Relaxed point defects in GaIn4Na5Mg10Te20 (P21)

Each is one defect in a periodic cell, named by the atoms that it adds and removes. Nearby atoms may have rearranged, and its site needn't be the most stable one. Unless it was free, the lattice is the bulk crystal's, which may come from another functional.

In in place of one Mg atom (Ga8In33Mg79Na40Te160, charge +1), relaxed in r2SCAN+rVV10:
320
Lattice="2.6814 15.0461 -18.208 -2.6814 15.0461 18.208 20.5352 15.0461 -0.0066" pbc="T T T"
Te 16.047 25.369 -16.993
Mg 3.772 15.045 -15.777
Te 21.691 29.122 -15.769
Te 3.639 17.83 -15.717
Mg 9.091 18.794 -15.157
Te 8.886 21.589 -15.054
Na 11.74 22.546 -14.847
Na 17.107 26.29 -14.321
Te 19.949 25.352 -13.976
Mg 19.819 30.09 -13.933
Te 4.924 14.058 -13.414
Mg 4.734 18.811 -13.367
Te 7.298 17.674 -13.294
Ga 7.317 15.056 -13.193
Ga 7.373 22.561 -13.151
In 12.839 18.836 -12.355
In 12.828 26.354 -12.344
Te 12.885 21.625 -12.219
Mg 15.509 22.582 -12.137
Mg 15.505 30.106 -12.135
Te 15.408 25.369 -12.009
Mg 20.862 33.871 -11.552
Mg 20.866 26.333 -11.548
Te 20.741 29.117 -11.494
Te 3.036 10.542 -11.252
Na 3.024 15.04 -11.311
Te 3.031 18.059 -11.26
Te 8.341 14.288 -10.811
Na 8.449 18.828 -10.768
Te 8.353 21.844 -10.798
Mg 11.045 22.593 -10.362
Te 11.234 17.852 -10.281
Te 11.231 25.373 -10.286
Te 16.553 21.607 -9.752
Te 16.551 29.128 -9.747
Te 19.086 25.382 -9.63
Mg 16.462 26.34 -9.617
Te 19.09 32.907 -9.629
In 19.139 22.589 -9.46
In 19.127 30.119 -9.46
In 4.091 11.23 -8.775
In 4.016 18.849 -8.778
Te 4.107 14.085 -8.638
In 6.75 15.071 -8.583
Te 4.136 21.621 -8.59
Mg 6.757 22.595 -8.598
Te 6.673 17.888 -8.477
Te 6.661 25.37 -8.462
Mg 12.199 18.84 -7.857
Te 11.987 21.613 -7.928
Mg 12.179 26.344 -7.851
Te 11.989 29.127 -7.927
Na 14.818 22.558 -7.488
Na 14.81 30.077 -7.484
Te 14.866 18.065 -7.41
Te 14.864 25.592 -7.412
Te 14.866 33.114 -7.412
Te 20.18 21.822 -6.977
Na 20.141 26.3 -6.97
Te 20.194 29.342 -6.984
Na 20.143 33.825 -6.967
Te 20.18 36.861 -6.979
Mg 2.331 7.524 -6.674
Te 2.47 10.328 -6.727
Te 2.474 17.842 -6.709
Mg 2.326 22.581 -6.668
Te 2.462 25.362 -6.722
Mg 2.322 15.073 -6.633
Te 7.819 14.084 -6.171
Te 7.799 21.598 -6.209
Te 7.805 29.132 -6.201
Mg 7.704 11.24 -6.074
Mg 7.705 26.348 -6.075
Te 10.327 17.875 -6.01
Mg 7.714 18.83 -6.014
Te 10.323 25.385 -5.996
In 10.457 15.098 -5.862
In 10.395 22.596 -5.867
In 10.391 30.111 -5.87
Ga 15.845 18.794 -5.064
Ga 15.84 26.313 -5.065
Ga 15.84 33.836 -5.065
Te 15.908 21.424 -4.911
Mg 18.472 22.552 -4.872
Te 15.912 28.945 -4.909
Mg 18.472 30.075 -4.871
Te 15.91 36.467 -4.909
Mg 18.472 37.595 -4.872
Te 18.263 17.828 -4.814
Te 18.263 25.352 -4.814
Te 18.264 32.873 -4.814
Mg 3.383 11.277 -4.278
Mg 3.384 18.827 -4.267
Mg 3.382 26.334 -4.287
Te 3.265 6.553 -4.244
Te 3.269 14.064 -4.241
Te 3.267 21.602 -4.243
Na 6.107 7.482 -3.89
Te 6.068 10.535 -3.923
Te 6.059 18.045 -3.912
Na 6.101 22.548 -3.891
Te 6.061 25.578 -3.927
Na 6.103 30.065 -3.892
Na 6.076 15.023 -3.848
Na 11.484 11.242 -3.369
Te 11.426 14.286 -3.378
Na 11.483 18.78 -3.372
Te 11.427 21.813 -3.383
Na 11.48 26.299 -3.372
Te 11.428 29.337 -3.381
Na 11.479 33.818 -3.372
Te 14.329 17.826 -3.16
Te 14.331 25.348 -3.157
Te 14.331 32.871 -3.157
Mg 14.141 15.029 -3.067
Mg 14.127 22.55 -3.07
Mg 14.125 30.071 -3.069
Mg 19.424 18.803 -2.465
Te 19.572 21.591 -2.505
Mg 19.42 26.322 -2.463
Te 19.577 29.111 -2.509
Mg 19.419 33.848 -2.463
Te 19.574 36.635 -2.506
Mg 19.423 41.371 -2.467
Te 1.514 10.319 -2.447
Te 1.517 17.843 -2.448
Te 1.514 25.368 -2.446
In 1.624 7.527 -2.221
In 1.619 15.056 -2.208
In 1.621 22.582 -2.218
In 7.098 11.285 -1.413
In 7.1 18.823 -1.407
In 7.094 26.341 -1.436
In 7.096 33.864 -1.433
Te 7.164 6.564 -1.218
Te 9.682 10.307 -1.154
Te 7.17 14.078 -1.22
Mg 9.788 15.05 -1.214
Te 9.683 17.833 -1.157
Te 7.163 21.61 -1.225
Mg 9.79 22.57 -1.227
Te 9.678 25.356 -1.152
Te 7.161 29.133 -1.214
Mg 9.79 30.091 -1.228
Te 9.678 32.877 -1.149
Mg 15.186 18.808 -0.68
Mg 15.186 26.328 -0.68
Mg 15.185 33.85 -0.68
Te 15.044 14.069 -0.621
Te 15.045 21.596 -0.624
Te 15.044 29.118 -0.623
Te 15.045 36.64 -0.624
Te 17.853 18.034 -0.272
Te 17.853 25.558 -0.269
Te 17.852 33.081 -0.27
Te 17.85 40.603 -0.276
Na 17.877 15 -0.196
Na 17.876 22.525 -0.195
Na 17.875 30.047 -0.196
Na 17.875 37.569 -0.197
Na 2.652 3.726 0.183
Na 2.652 11.241 0.187
Na 2.654 18.769 0.189
Na 2.652 26.291 0.181
Te 2.678 6.755 0.261
Te 2.683 14.272 0.26
Te 2.68 21.799 0.259
Te 2.676 29.321 0.259
Te 5.481 10.307 0.622
Te 5.483 17.828 0.619
Te 5.482 25.356 0.609
Te 5.48 32.878 0.618
Mg 5.344 7.517 0.674
Mg 5.348 15.038 0.68
Mg 5.345 22.565 0.674
Mg 5.339 30.091 0.672
Te 10.855 14.066 1.145
Te 10.854 21.592 1.143
Te 10.849 29.115 1.147
Te 10.852 36.638 1.145
Mg 10.743 11.28 1.224
Te 13.369 17.848 1.214
Mg 10.745 18.808 1.224
Te 13.367 25.372 1.217
Mg 10.745 26.331 1.219
Te 13.365 32.893 1.217
Mg 10.743 33.853 1.223
In 13.439 15.059 1.427
In 13.439 22.581 1.426
In 13.438 30.102 1.426
In 13.439 37.623 1.425
In 18.899 18.82 2.207
In 18.906 26.338 2.212
In 18.906 33.858 2.212
In 18.898 41.379 2.204
Mg 1.104 7.522 2.449
Te 19.016 21.604 2.437
Mg 1.103 22.559 2.449
Te 19.014 29.126 2.435
Te 19.014 36.648 2.434
Te 0.961 10.308 2.496
Mg 1.104 15.041 2.454
Te 0.962 17.83 2.494
Te 0.956 25.352 2.483
Mg 6.404 26.303 3.05
Mg 6.41 11.266 3.064
Mg 6.41 18.784 3.065
Te 6.213 21.585 3.145
Te 6.208 14.063 3.152
Te 6.198 29.112 3.174
Te 9.104 10.532 3.377
Na 9.059 15.021 3.364
Te 9.106 18.054 3.374
Na 9.061 22.55 3.36
Te 9.097 25.588 3.375
Na 9.055 30.07 3.36
Te 9.098 33.1 3.381
Te 14.463 14.284 3.92
Na 14.425 18.772 3.886
Te 14.467 21.81 3.919
Na 14.433 26.294 3.885
Te 14.464 29.332 3.921
Na 14.43 33.815 3.886
Te 14.465 36.854 3.919
Te 17.267 17.829 4.232
Te 17.272 25.356 4.237
Te 17.27 32.879 4.237
Mg 17.145 22.571 4.277
Mg 17.146 30.092 4.278
Mg 17.145 37.609 4.276
Te 2.27 6.553 4.802
Te 2.269 14.068 4.801
Te 2.268 21.588 4.798
Mg 2.06 26.294 4.841
Te 4.624 10.142 4.903
Mg 2.059 11.27 4.861
Te 4.627 17.659 4.903
Mg 2.063 18.785 4.862
Te 4.617 25.175 4.882
Ga 4.692 22.538 5.049
Ga 4.692 15.026 5.062
In 10.146 18.825 5.864
In 10.155 26.342 5.857
Te 10.208 14.101 5.988
Te 10.208 21.621 5.983
Te 10.192 29.143 5.989
Mg 12.826 22.58 6.07
Mg 12.826 30.104 6.071
Te 12.731 17.846 6.199
Te 12.733 25.37 6.197
Te 12.727 32.891 6.202
Te 18.077 21.605 6.711
Mg 18.203 26.343 6.663
Te 18.073 29.127 6.711
Mg 18.202 33.863 6.663
Te 18.071 36.65 6.711
Na 0.386 7.513 6.949
Te 0.358 10.541 6.969
Na 0.387 15.025 6.96
Te 0.357 18.064 6.969
Na 0.384 22.536 6.954
Te 5.672 14.308 7.408
Te 5.673 21.84 7.401
Na 5.748 26.262 7.439
Na 5.724 11.273 7.48
Na 5.727 18.794 7.478
Mg 8.359 15.057 7.847
Mg 8.365 22.573 7.841
Te 8.55 17.844 7.92
Te 8.561 25.365 7.922
Mg 8.4 30.13 7.867
Te 13.875 21.606 8.454
Te 13.873 29.128 8.453
Mg 13.781 18.82 8.592
Te 16.406 25.383 8.573
Mg 13.785 26.342 8.59
Te 16.404 32.907 8.573
Mg 13.786 33.868 8.592
In 16.457 22.594 8.748
In 16.462 30.116 8.749
In 1.4 18.826 9.45
In 1.394 11.314 9.45
Te 1.447 14.103 9.623
Mg 4.071 15.055 9.611
Te 1.447 21.629 9.62
Mg 4.074 22.567 9.606
Te 3.985 17.843 9.744
Te 4.01 25.375 9.723
Te 9.309 21.604 10.278
Te 9.307 29.111 10.281
Mg 9.497 18.815 10.356
Mg 9.502 26.316 10.36
Na 12.135 22.549 10.72
Na 12.142 30.076 10.719
Te 12.185 25.589 10.796
Na 17.464 26.304 11.235
Te 17.498 29.342 11.231
Na 17.464 33.826 11.235
Mg -0.35 15.057 11.534
Te -0.219 17.845 11.486
Te 5.124 21.613 12.002
Mg 5.026 18.818 12.131
Te 7.645 17.862 12.212
Te 7.643 25.382 12.216
In 7.714 22.57 12.341
Ga 13.162 26.309 13.144
Te 13.227 28.943 13.296
Mg 15.793 30.073 13.334
Te 15.583 25.349 13.392
Mg 0.701 18.808 13.922
Te 0.585 14.074 13.964
Te 3.382 18.055 14.285
Te 8.748 21.812 14.828
Te 11.648 25.346 15.049
Mg 11.446 22.545 15.138
Te 16.89 29.112 15.703
Te -1.168 17.844 15.765
In -1.059 15.055 15.978
Mg 7.108 22.564 16.98
Mg 12.503 26.324 17.527

One interstitial Na atom (Ga8In32Mg80Na41Te160, charge +1), relaxed in r2SCAN+rVV10:
321
Lattice="2.6814 15.0461 -18.208 -2.6814 15.0461 18.208 20.5352 15.0461 -0.0066" pbc="T T T"
Te 16.052 25.355 -16.992
Te 21.697 29.141 -15.771
Mg 3.792 15.051 -15.747
Te 3.645 17.838 -15.71
Mg 9.084 18.796 -15.138
Te 8.885 21.592 -15.057
Na 11.722 22.566 -14.855
Na 17.106 26.325 -14.345
Te 19.943 25.387 -13.962
Mg 19.829 30.108 -13.928
Te 4.953 14.071 -13.4
Te 7.309 17.668 -13.296
Mg 4.746 18.799 -13.344
Ga 7.375 15.034 -13.146
Ga 7.373 22.557 -13.146
In 12.85 18.877 -12.352
In 12.823 26.37 -12.349
Te 12.891 21.665 -12.222
Mg 15.487 22.643 -12.15
Mg 15.512 30.119 -12.137
Te 15.425 25.404 -12.014
Mg 20.9 26.365 -11.539
Te 20.756 29.14 -11.496
Mg 20.889 33.88 -11.54
Te 3.037 10.529 -11.238
Na 3.071 15.036 -11.247
Te 3.04 18.07 -11.241
Te 8.36 14.319 -10.801
Te 8.355 21.829 -10.802
Na 8.423 18.789 -10.723
Mg 11.027 22.599 -10.352
Te 11.276 17.853 -10.303
Te 11.236 25.38 -10.29
Te 16.584 21.566 -9.778
Te 16.56 29.142 -9.752
Te 19.09 25.397 -9.629
Mg 16.459 26.366 -9.606
Te 19.092 32.924 -9.629
In 19.145 30.134 -9.454
In 19.17 22.626 -9.394
In 4.082 11.312 -8.755
In 4.079 18.838 -8.757
Te 4.129 14.104 -8.588
Mg 6.753 15.06 -8.597
Te 4.128 21.632 -8.587
Mg 6.752 22.579 -8.597
Te 6.665 17.846 -8.467
Te 6.666 25.365 -8.465
Te 11.995 21.614 -7.931
Mg 12.183 26.348 -7.853
Te 11.998 29.13 -7.932
Mg 12.132 18.836 -7.84
Na 14.82 22.549 -7.499
Na 14.818 30.091 -7.489
Te 14.87 25.581 -7.416
Te 14.875 33.125 -7.433
Te 14.794 18.022 -7.319
Te 20.182 29.349 -6.976
Na 20.149 33.835 -6.961
Te 20.179 36.876 -6.982
Te 20.192 21.813 -6.938
Na 20.15 26.316 -6.945
Mg 2.358 7.542 -6.655
Te 2.462 10.321 -6.718
Mg 2.336 15.062 -6.671
Te 2.465 17.847 -6.718
Mg 2.333 22.583 -6.671
Te 2.454 25.369 -6.718
Te 7.799 14.084 -6.202
Te 7.81 21.609 -6.206
Te 7.811 29.129 -6.2
Mg 7.706 11.298 -6.078
Mg 7.693 18.823 -6.075
Mg 7.708 26.342 -6.077
Te 10.309 17.86 -5.988
Te 10.33 25.388 -6.006
In 10.382 15.062 -5.869
In 10.391 22.594 -5.869
In 10.396 30.112 -5.878
Ga 15.844 26.313 -5.067
Ga 15.855 33.843 -5.093
Ga 15.837 18.792 -5.003
Te 15.904 21.422 -4.918
Te 15.916 28.943 -4.923
Mg 18.475 30.081 -4.874
Te 15.917 36.474 -4.916
Mg 18.477 37.605 -4.878
Te 18.258 17.83 -4.798
Mg 18.465 22.557 -4.836
Te 18.264 25.351 -4.804
Te 18.272 32.881 -4.801
Mg 3.386 11.292 -4.282
Mg 3.382 18.815 -4.283
Mg 3.384 26.332 -4.285
Te 3.269 6.55 -4.232
Te 3.264 14.076 -4.242
Te 3.266 21.6 -4.242
Na 6.107 7.502 -3.892
Te 6.064 10.532 -3.926
Na 6.1 15.024 -3.893
Te 6.059 18.056 -3.922
Na 6.105 22.543 -3.894
Te 6.062 25.576 -3.927
Na 6.099 30.067 -3.898
Na 11.474 11.253 -3.387
Te 11.428 14.291 -3.383
Na 11.458 18.775 -3.364
Te 11.43 21.811 -3.384
Na 11.477 26.299 -3.38
Te 11.437 29.338 -3.389
Na 11.49 33.822 -3.371
Te 14.327 25.345 -3.168
Te 14.344 32.872 -3.196
Mg 14.121 15.023 -3.058
Te 14.317 17.829 -3.115
Mg 14.121 22.548 -3.068
Mg 14.13 30.073 -3.09
Te 19.58 21.589 -2.49
Mg 19.429 26.334 -2.458
Te 19.574 29.12 -2.508
Mg 19.432 33.857 -2.454
Te 19.575 36.643 -2.509
Mg 19.428 41.376 -2.466
Te 1.516 10.327 -2.442
Te 1.516 17.849 -2.436
Mg 19.427 18.803 -2.445
Te 1.516 25.372 -2.439
In 1.631 7.541 -2.211
In 1.627 15.06 -2.221
In 1.63 22.584 -2.221
In 7.09 11.3 -1.432
In 7.087 18.821 -1.428
In 7.089 26.34 -1.432
In 7.057 33.868 -1.443
Mg 9.776 30.085 -1.252
Te 7.159 6.567 -1.22
Te 9.679 10.311 -1.158
Te 7.161 14.091 -1.221
Mg 9.787 15.046 -1.229
Te 7.161 21.613 -1.22
Mg 9.787 22.566 -1.231
Te 9.676 25.35 -1.163
Te 7.154 29.132 -1.227
Te 9.637 32.872 -1.193
Te 9.672 17.83 -1.143
Mg 15.19 18.817 -0.65
Mg 15.191 26.305 -0.69
Te 15.07 29.094 -0.656
Mg 15.218 33.859 -0.746
Te 15.046 14.067 -0.615
Te 15.048 21.605 -0.622
Te 15.076 36.646 -0.641
Te 17.854 18.038 -0.259
Te 17.862 25.567 -0.265
Te 17.856 40.615 -0.268
Na 17.875 15.005 -0.196
Na 17.878 22.531 -0.19
Na 17.89 30.049 -0.197
Te 17.858 33.088 -0.237
Na 17.908 37.591 -0.2
Na 2.654 3.728 0.192
Na 2.649 11.258 0.19
Na 2.636 18.771 0.199
Na 2.662 26.293 0.187
Te 2.677 6.76 0.27
Te 2.673 14.293 0.268
Te 2.678 21.803 0.264
Te 2.679 29.326 0.269
Te 5.483 10.315 0.617
Te 5.475 17.839 0.62
Te 5.488 25.357 0.623
Te 5.483 32.881 0.629
Mg 5.344 7.527 0.676
Mg 5.346 15.049 0.677
Mg 5.348 22.569 0.677
Mg 5.346 30.09 0.676
Te 13.261 32.827 0.954
Te 10.859 14.066 1.141
Te 10.855 21.602 1.144
Te 10.818 29.096 1.13
Te 10.834 36.636 1.137
Mg 10.74 11.285 1.215
Te 13.366 17.858 1.23
Mg 10.743 18.816 1.222
Te 13.371 25.384 1.22
Mg 10.734 26.309 1.214
Mg 10.674 33.854 1.172
In 13.409 30.054 1.347
In 13.439 15.068 1.428
In 13.439 22.59 1.428
In 13.418 37.614 1.36
In 18.911 18.824 2.22
In 18.898 26.358 2.221
In 18.883 33.907 2.243
In 18.91 41.403 2.209
Te 19.015 21.615 2.439
Te 19.02 36.69 2.449
Mg 1.102 7.533 2.458
Te 0.952 10.326 2.496
Mg 1.1 15.052 2.455
Te 0.923 17.845 2.523
Mg 1.129 22.585 2.456
Te 0.96 25.368 2.498
Te 19.002 29.157 2.45
Mg 6.405 11.268 3.061
Te 6.215 14.066 3.148
Mg 6.42 18.795 3.055
Mg 6.405 26.318 3.065
Te 6.202 21.593 3.155
Te 6.207 29.118 3.154
Te 9.108 10.541 3.374
Na 9.064 15.032 3.354
Te 9.111 18.063 3.376
Na 9.054 22.556 3.36
Te 9.101 25.59 3.382
Na 9.052 30.081 3.359
Te 9.119 33.115 3.383
Na 14.28 33.651 3.556
Te 14.47 14.301 3.92
Na 14.441 18.789 3.891
Te 14.469 21.825 3.919
Na 14.43 26.351 3.882
Te 14.451 29.415 3.88
Te 14.46 36.83 3.899
Te 17.274 17.845 4.244
Te 17.257 25.379 4.241
Mg 17.146 22.587 4.278
Mg 17.128 30.146 4.269
Te 17.217 32.969 4.31
Mg 17.154 37.672 4.26
Te 2.272 6.553 4.802
Te 2.281 14.071 4.787
Mg 2.112 18.808 4.844
Te 2.271 21.601 4.807
Te 4.627 10.142 4.904
Mg 2.066 11.271 4.86
Te 4.649 17.66 4.9
Te 4.624 25.19 4.907
Mg 2.064 26.32 4.867
Ga 4.703 15.026 5.056
Ga 4.699 22.56 5.066
In 10.15 18.84 5.864
In 10.156 26.37 5.86
Te 10.212 14.115 5.983
Te 10.212 21.637 5.982
Te 10.223 29.175 5.981
Mg 12.828 22.6 6.068
Mg 12.83 30.149 6.052
Te 12.734 17.857 6.194
Te 12.74 25.393 6.19
Te 12.799 32.972 6.202
Na 15.398 34.966 6.213
Te 18.077 21.62 6.708
Mg 18.199 26.362 6.662
Te 18.065 29.164 6.69
Mg 18.398 33.781 6.74
Te 18.04 36.604 6.716
Na 0.391 7.517 6.958
Te 0.352 10.562 6.966
Na 0.412 14.956 6.967
Te 0.488 18 6.995
Na 0.379 22.542 6.951
Te 5.676 14.31 7.405
Te 5.677 21.835 7.409
Na 5.721 11.275 7.479
Na 5.738 18.796 7.478
Na 5.722 26.326 7.48
Mg 8.363 15.065 7.846
Mg 8.366 22.594 7.84
Mg 8.363 30.11 7.836
Te 8.557 17.849 7.921
Te 8.553 25.383 7.91
Te 13.863 29.166 8.438
Te 13.873 21.625 8.453
Mg 13.79 18.837 8.579
Te 16.405 25.408 8.574
Mg 13.784 26.362 8.584
Te 16.403 32.94 8.577
In 16.459 22.608 8.745
In 16.456 30.113 8.745
Mg 13.701 33.789 8.759
In 1.399 11.303 9.458
In 1.449 18.835 9.502
Te 1.457 14.097 9.639
Mg 4.08 15.048 9.615
Te 1.442 21.627 9.613
Mg 4.075 22.582 9.61
Te 3.983 25.366 9.742
Te 4.022 17.839 9.763
Te 9.316 21.614 10.274
Mg 9.494 26.348 10.348
Te 9.289 29.132 10.273
Mg 9.505 18.828 10.351
Na 12.138 22.573 10.72
Na 12.11 30.028 10.73
Te 12.186 25.616 10.789
Na 17.464 26.318 11.236
Te 17.493 29.373 11.231
Na 17.472 33.823 11.267
Mg -0.338 15.054 11.542
Te -0.22 17.841 11.487
Te 5.124 21.61 12.006
Mg 5.049 18.825 12.149
Te 7.664 17.863 12.212
Te 7.645 25.388 12.2
In 7.711 22.593 12.325
Ga 13.163 26.318 13.141
Te 13.226 28.949 13.309
Te 15.584 25.36 13.392
Mg 15.784 30.076 13.351
Mg 0.694 18.812 13.928
Te 0.58 14.073 13.97
Te 3.366 18.054 14.269
Te 8.75 21.815 14.817
Te 11.647 25.351 15.046
Mg 11.443 22.553 15.116
Te 16.894 29.117 15.706
Te -1.167 17.847 15.77
In -1.052 15.058 15.996
Mg 7.099 22.574 16.956
Mg 12.509 26.328 17.52
